Relaxed crystal structures

K2HgSnS4 (I-42m), relaxed in HSEsol:
{"group": "I-42m", "cell": {"a": 7.713, "c": 6.733}, "sites": [["K", "4c", 0, 0.5, 0], ["Hg", "2a", 0, 0, 0], ["Sn", "2b", 0, 0, 0.5], ["S", "8i", 0.1682, 0.1682, 0.2708]]}

HgS (P3121), relaxed in HSEsol:
{"group": "P3_121", "cell": {"a": 4.181, "c": 9.468}, "sites": [["Hg", "3a", 0.7287, 0, "1/3"], ["S", "3b", 0.4831, 0, "5/6"]]}

SrHgO2 (R-3m), relaxed in HSEsol:
{"group": "R-3m", "cell": {"a": 3.798, "c": 18.875}, "sites": [["Hg", "3a", 0, 0, 0], ["Sr", "3b", 0, 0, 0.5], ["O", "6c", 0, 0, 0.1028]]}

BaHgO2 (R-3m), relaxed in HSEsol:
{"group": "R-3m", "cell": {"a": 4.08, "c": 19.211}, "sites": [["Hg", "3a", 0, 0, 0], ["Ba", "3b", 0, 0, 0.5], ["O", "6c", 0, 0, 0.101]]}

BaHgO2 (Pnnm), relaxed in HSEsol:
{"group": "Pnnm", "cell": {"a": 6.08, "b": 6.782, "c": 3.949}, "sites": [["Ba", "2a", 0, 0, 0], ["Hg", "2c", 0, 0.5, 0], ["O", "4g", 0.2618, 0.3311, 0]]}

BaHgO2 (P-31m), relaxed in HSEsol:
{"group": "P-31m", "cell": {"a": 6.942, "c": 5.971}, "sites": [["Ba", "1a", 0, 0, 0], ["Ba", "2c", "1/3", "2/3", 0], ["Hg", "3g", 0.5, 0, 0.5], ["O", "6k", 0.3433, 0, 0.2251]]}

SrHgO2 (P63/mmc), relaxed in HSEsol:
{"group": "P6_3/mmc", "cell": {"a": 3.799, "c": 12.581}, "sites": [["Sr", "2a", 0, 0, 0], ["Hg", "2c", "1/3", "2/3", 0.25], ["O", "4f", "1/3", "2/3", 0.0958]]}

BaSrHg2O4 (R-3m), relaxed in HSEsol:
{"group": "R-3m", "cell": {"a": 3.931, "c": 38.217}, "sites": [["Sr", "3a", 0, 0, 0], ["Ba", "3b", 0, 0, 0.5], ["Hg", "6c", 0, 0, 0.2525], ["O", "6c", 0, 0, 0.3033], ["O", "6c", 0, 0, 0.2017]]}

BaCaHg2O4 (R-3m), relaxed in HSEsol:
{"group": "R-3m", "cell": {"a": 3.792, "c": 38.114}, "sites": [["Ca", "3a", 0, 0, 0], ["Ba", "3b", 0, 0, 0.5], ["Hg", "6c", 0, 0, 0.2546], ["O", "6c", 0, 0, 0.3056], ["O", "6c", 0, 0, 0.2037]]}

BaSrHg2O4 (P2/m), relaxed in HSEsol:
{"group": "P2/m", "cell": {"a": 6.842, "b": 3.933, "c": 6.735, "beta": 109.77}, "sites": [["Ba", "1a", 0, 0, 0], ["Sr", "1e", 0.5, 0.5, 0], ["Hg", "1g", 0.5, 0, 0.5], ["Hg", "1f", 0, 0.5, 0.5], ["O", "2m", 0.4105, 0, 0.1936], ["O", "2n", 0.8827, 0.5, 0.1949]]}

BaSrHg2O4 (C2/m), relaxed in HSEsol:
{"group": "C2/m", "cell": {"a": 12.894, "b": 3.924, "c": 6.846, "beta": 100.1}, "sites": [["Ba", "2a", 0, 0, 0], ["Sr", "2d", 0.5, 0, 0.5], ["Hg", "4i", 0.2481, 0, 0.7318], ["O", "4i", 0.0953, 0, 0.6849], ["O", "4i", 0.401, 0, 0.784]]}

BaSrHg2O4 (R3m), relaxed in HSEsol:
{"group": "R3m", "cell": {"a": 3.871, "c": 38.714}, "sites": [["Sr", "3a", 0, 0, 0], ["Ba", "3a", 0, 0, 0.1667], ["Hg", "3a", 0, 0, 0.4138], ["Hg", "3a", 0, 0, 0.5862], ["O", "3a", 0, 0, 0.3636], ["O", "3a", 0, 0, 0.4639], ["O", "3a", 0, 0, 0.5361], ["O", "3a", 0, 0, 0.6364]]}

BaHgO2 (P63/mmc), relaxed in HSEsol:
{"group": "P6_3/mmc", "cell": {"a": 3.942, "c": 13.266}, "sites": [["Hg", "2a", 0, 0, 0], ["Ba", "2c", "1/3", "2/3", 0.25], ["O", "4e", 0, 0, 0.1463]]}
